Relaxed structures: Ag2ZnSiSe2S2

In Ag2ZnSiSe2S2, every Ag atom was replaced by Li, Na or Au. Each began in the structure of Ag2ZnSiSe2S2, and the atoms and the lattice relaxed within its symmetry.

Ag2ZnSiSe2S2 (C2), relaxed in PBEsol (our DFT code):
{"group": "C2", "cell": {"a": 8.078, "b": 10.569, "c": 5.641, "beta": 133.84}, "sites": [["Ag", "2a", 0, 0.0201, 0], ["Ag", "2b", 0, 0.2341, 0.5], ["S", "4c", 0.2021, 0.6291, 0.4674], ["Se", "4c", 0.2364, 0.8696, 0.9602], ["Si", "2b", 0, 0.7457, 0.5], ["Zn", "2a", 0, 0.5027, 0]]}

Ag2ZnSiSe2S2 (C2), relaxed in optB86b-vdW (VASP):
{"group": "C2", "cell": {"a": 8.211, "b": 10.549, "c": 5.704, "beta": 133.64}, "sites": [["Ag", "2a", 0, 0.0231, 0], ["Ag", "2b", 0, 0.2334, 0.5], ["S", "4c", 0.1981, 0.6292, 0.4641], ["Se", "4c", 0.2344, 0.8696, 0.9577], ["Si", "2b", 0, 0.7454, 0.5], ["Zn", "2a", 0, 0.5006, 0]]}

Ag2ZnSiSe2S2 (C2), relaxed in optPBE-vdW (VASP):
{"group": "C2", "cell": {"a": 8.355, "b": 10.645, "c": 5.811, "beta": 133.84}, "sites": [["Ag", "2a", 0, 0.0207, 0], ["Ag", "2b", 0, 0.2361, 0.5], ["S", "4c", 0.1958, 0.6297, 0.4639], ["Se", "4c", 0.2334, 0.8691, 0.9523], ["Si", "2b", 0, 0.7443, 0.5], ["Zn", "2a", 0, 0.5011, 0]]}

Ag2ZnSiSe2S2 (C2), relaxed in rev-vdW-DF2 (CP2K):
{"group": "C2", "cell": {"a": 8.263, "b": 10.591, "c": 5.754, "beta": 133.73}, "sites": [["Ag", "2a", 0, 0.0196, 0], ["Ag", "2b", 0, 0.2321, 0.5], ["S", "4c", 0.1983, 0.6296, 0.4668], ["Se", "4c", 0.2361, 0.8693, 0.9575], ["Si", "2b", 0, 0.7461, 0.5], ["Zn", "2a", 0, 0.5044, 0]]}

Li2ZnSiSe2S2 (C2), relaxed in PBEsol (our DFT code) (doubtful):
{"group": "C2", "cell": {"a": 8.028, "b": 10.205, "c": 5.621, "beta": 134.29}, "sites": [["Li", "2a", 0, 0.0156, 0], ["Li", "2b", 0, 0.2345, 0.5], ["S", "4c", 0.2128, 0.6286, 0.4832], ["Se", "4c", 0.2342, 0.8713, 0.9682], ["Si", "2b", 0, 0.7461, 0.5], ["Zn", "2a", 0, 0.5039, 0]]}

Li2ZnSiSe2S2 (C2), relaxed in optPBE-vdW (VASP):
{"group": "C2", "cell": {"a": 8.097, "b": 10.479, "c": 5.678, "beta": 134.37}, "sites": [["Li", "2a", 0, 0.0146, 0], ["Li", "2b", 0, 0.2361, 0.5], ["S", "4c", 0.2155, 0.6299, 0.4883], ["Se", "4c", 0.2324, 0.8703, 0.9685], ["Si", "2b", 0, 0.7454, 0.5], ["Zn", "2a", 0, 0.5036, 0]]}

Li2ZnSiSe2S2 (C2), relaxed in r2SCAN (our DFT code):
{"group": "C2", "cell": {"a": 8.067, "b": 10.298, "c": 5.656, "beta": 134.41}, "sites": [["Li", "2a", 0, 0.0137, 0], ["Li", "2b", 0, 0.2366, 0.5], ["S", "4c", 0.2115, 0.6293, 0.4835], ["Se", "4c", 0.2332, 0.8707, 0.9639], ["Si", "2b", 0, 0.7455, 0.5], ["Zn", "2a", 0, 0.5042, 0]]}

Li2ZnSiSe2S2 (C2), relaxed in HSE06 (our DFT code):
{"group": "C2", "cell": {"a": 8.057, "b": 10.36, "c": 5.653, "beta": 134.39}, "sites": [["Li", "2a", 0, 0.0138, 0], ["Li", "2b", 0, 0.2372, 0.5], ["S", "4c", 0.2125, 0.6298, 0.4857], ["Se", "4c", 0.2318, 0.8699, 0.9632], ["Si", "2b", 0, 0.7454, 0.5], ["Zn", "2a", 0, 0.504, 0]]}

Li2ZnSiSe2S2 (C2), relaxed in rev-vdW-DF2 (CP2K):
{"group": "C2", "cell": {"a": 8.064, "b": 10.383, "c": 5.65, "beta": 134.33}, "sites": [["Li", "2a", 0, 0.0141, 0], ["Li", "2b", 0, 0.2349, 0.5], ["S", "4c", 0.2157, 0.6292, 0.4886], ["Se", "4c", 0.2337, 0.8708, 0.9709], ["Si", "2b", 0, 0.746, 0.5], ["Zn", "2a", 0, 0.5049, 0]]}

Na2ZnSiSe2S2 (C2), relaxed in optPBE-vdW (VASP):
{"group": "C2", "cell": {"a": 8.817, "b": 8.983, "c": 6.448, "beta": 131.6}, "sites": [["Na", "2a", 0, 0.0601, 0], ["Na", "2b", 0, 0.2668, 0.5], ["S", "4c", 0.1798, 0.6064, 0.449], ["Se", "4c", 0.219, 0.8627, 0.9144], ["Si", "2b", 0, 0.7338, 0.5], ["Zn", "2a", 0, 0.5012, 0]]}

Na2ZnSiSe2S2 (C2), relaxed in r2SCAN (our DFT code):
{"group": "C2", "cell": {"a": 8.789, "b": 8.908, "c": 6.395, "beta": 131.96}, "sites": [["Na", "2a", 0, 0.0562, 0], ["Na", "2b", 0, 0.2662, 0.5], ["S", "4c", 0.1765, 0.6071, 0.4453], ["Se", "4c", 0.2214, 0.8636, 0.9121], ["Si", "2b", 0, 0.7343, 0.5], ["Zn", "2a", 0, 0.502, 0]]}

Na2ZnSiSe2S2 (C2), relaxed in HSE06 (our DFT code) (doubtful: it relaxed to a cell whose proportions differ from the given one's by over 8%):
{"group": "C2", "cell": {"a": 8.971, "b": 9.36, "c": 6.344, "beta": 133.67}, "sites": [["Na", "2a", 0, 0.0289, 0], ["Na", "2b", 0, 0.2373, 0.5], ["S", "4c", 0.1739, 0.6224, 0.4466], ["Se", "4c", 0.2284, 0.8708, 0.9183], ["Si", "2b", 0, 0.7421, 0.5], ["Zn", "2a", 0, 0.5053, 0]]}

Au2ZnSiSe2S2 (C2), relaxed in PBEsol (our DFT code):
{"group": "C2", "cell": {"a": 7.945, "b": 10.873, "c": 5.404, "beta": 132.63}, "sites": [["Au", "2a", 0, 0.0781, 0], ["Au", "2b", 0, 0.2497, 0.5], ["S", "4c", 0.1928, 0.6194, 0.438], ["Se", "4c", 0.2106, 0.8663, 0.9521], ["Si", "2b", 0, 0.7338, 0.5], ["Zn", "2a", 0, 0.4671, 0]]}

Au2ZnSiSe2S2 (C2), relaxed in optB86b-vdW (VASP) (doubtful: this method may have relaxed the cell to another structure than the given one):
{"group": "C2", "cell": {"a": 8.027, "b": 10.958, "c": 5.358, "beta": 130.8}, "sites": [["Au", "2a", 0, 0.912, 0], ["Au", "2b", 0, 0.7188, 0.5], ["S", "4c", 0.1884, 0.3861, 0.9441], ["Se", "4c", 0.1968, 0.1346, 0.4626], ["Si", "2b", 0, 0.2788, 0.5], ["Zn", "2a", 0, 0.5491, 0]]}

Au2ZnSiSe2S2 (C2), relaxed in optPBE-vdW (VASP) (doubtful: this method may have relaxed the cell to another structure than the given one):
{"group": "C2", "cell": {"a": 8.123, "b": 11.087, "c": 5.595, "beta": 131.07}, "sites": [["Au", "2a", 0, 0.9155, 0], ["Au", "2b", 0, 0.708, 0.5], ["S", "4c", 0.1847, 0.3862, 0.9328], ["Se", "4c", 0.1995, 0.1368, 0.4767], ["Si", "2b", 0, 0.2831, 0.5], ["Zn", "2a", 0, 0.5473, 0]]}

Au2ZnSiSe2S2 (C2), relaxed in r2SCAN (our DFT code) (doubtful: this method may have relaxed the cell to another structure than the given one):
{"group": "C2", "cell": {"a": 8.034, "b": 10.893, "c": 5.562, "beta": 131.32}, "sites": [["Au", "2a", 0, 0.9187, 0], ["Au", "2b", 0, 0.7099, 0.5], ["S", "4c", 0.1848, 0.3867, 0.9308], ["Se", "4c", 0.2053, 0.1376, 0.4856], ["Si", "2b", 0, 0.2815, 0.5], ["Zn", "2a", 0, 0.5413, 0]]}

Au2ZnSiSe2S2 (C2), relaxed in HSE06 (our DFT code) (doubtful: it relaxed to a cell whose proportions differ from the given one's by over 8%):
{"group": "C2", "cell": {"a": 8.052, "b": 10.848, "c": 5.707, "beta": 131.4}, "sites": [["Au", "2a", 0, 0.9214, 0], ["Au", "2b", 0, 0.7108, 0.5], ["S", "4c", 0.1817, 0.3855, 0.9214], ["Se", "4c", 0.2098, 0.1382, 0.4951], ["Si", "2b", 0, 0.2814, 0.5], ["Zn", "2a", 0, 0.539, 0]]}

Au2ZnSiSe2S2 (C2), held on the lattice of Ag2ZnSiSe2S2, relaxed in PBEsol (our DFT code) (doubtful):
{"group": "C2", "cell": {"a": 8.078, "b": 10.569, "c": 5.641, "beta": 133.85}, "sites": [["Au", "2a", 0, 0.0639, 0], ["Au", "2b", 0, 0.258, 0.5], ["S", "4c", 0.199, 0.6199, 0.4502], ["Se", "4c", 0.2146, 0.8659, 0.9483], ["Si", "2b", 0, 0.7316, 0.5], ["Zn", "2a", 0, 0.4749, 0]]}

Au2ZnSiSe2S2 (C2), held on the lattice of Ag2ZnSiSe2S2, relaxed in optPBE-vdW (VASP) (doubtful: this method may have relaxed the cell to another structure than the given one):
{"group": "C2", "cell": {"a": 8.356, "b": 10.645, "c": 5.811, "beta": 133.84}, "sites": [["Au", "2a", 0, 0.0741, 0], ["Au", "2b", 0, 0.2845, 0.5], ["S", "4c", 0.1935, 0.6148, 0.4495], ["Se", "4c", 0.2049, 0.8635, 0.931], ["Si", "2b", 0, 0.7211, 0.5], ["Zn", "2a", 0, 0.4637, 0]]}

Au2ZnSiSe2S2 (C2), held on the lattice of Ag2ZnSiSe2S2, relaxed in r2SCAN (our DFT code) (doubtful: this method may have relaxed the cell to another structure than the given one):
{"group": "C2", "cell": {"a": 8.242, "b": 10.487, "c": 5.738, "beta": 133.85}, "sites": [["Au", "2a", 0, 0.0695, 0], ["Au", "2b", 0, 0.2815, 0.5], ["S", "4c", 0.1941, 0.6148, 0.4511], ["Se", "4c", 0.2106, 0.8629, 0.9341], ["Si", "2b", 0, 0.7235, 0.5], ["Zn", "2a", 0, 0.4702, 0]]}

Au2ZnSiSe2S2 (C2), held on the lattice of Ag2ZnSiSe2S2, relaxed in HSE06 (our DFT code) (doubtful: this method may have relaxed the cell to another structure than the given one):
{"group": "C2", "cell": {"a": 8.273, "b": 10.58, "c": 5.781, "beta": 134.15}, "sites": [["Au", "2a", 0, 0.065, 0], ["Au", "2b", 0, 0.2791, 0.5], ["S", "4c", 0.1942, 0.6166, 0.4547], ["Se", "4c", 0.2127, 0.862, 0.9346], ["Si", "2b", 0, 0.7251, 0.5], ["Zn", "2a", 0, 0.4737, 0]]}

Au2ZnSiSe2S2 (C2), held on the lattice of Ag2ZnSiSe2S2, relaxed in rev-vdW-DF2 (CP2K):
{"group": "C2", "cell": {"a": 8.263, "b": 10.591, "c": 5.753, "beta": 133.72}, "sites": [["Au", "2a", 0, 0.0677, 0], ["Au", "2b", 0, 0.266, 0.5], ["S", "4c", 0.1965, 0.6185, 0.4505], ["Se", "4c", 0.2095, 0.8657, 0.9418], ["Si", "2b", 0, 0.7279, 0.5], ["Zn", "2a", 0, 0.47, 0]]}
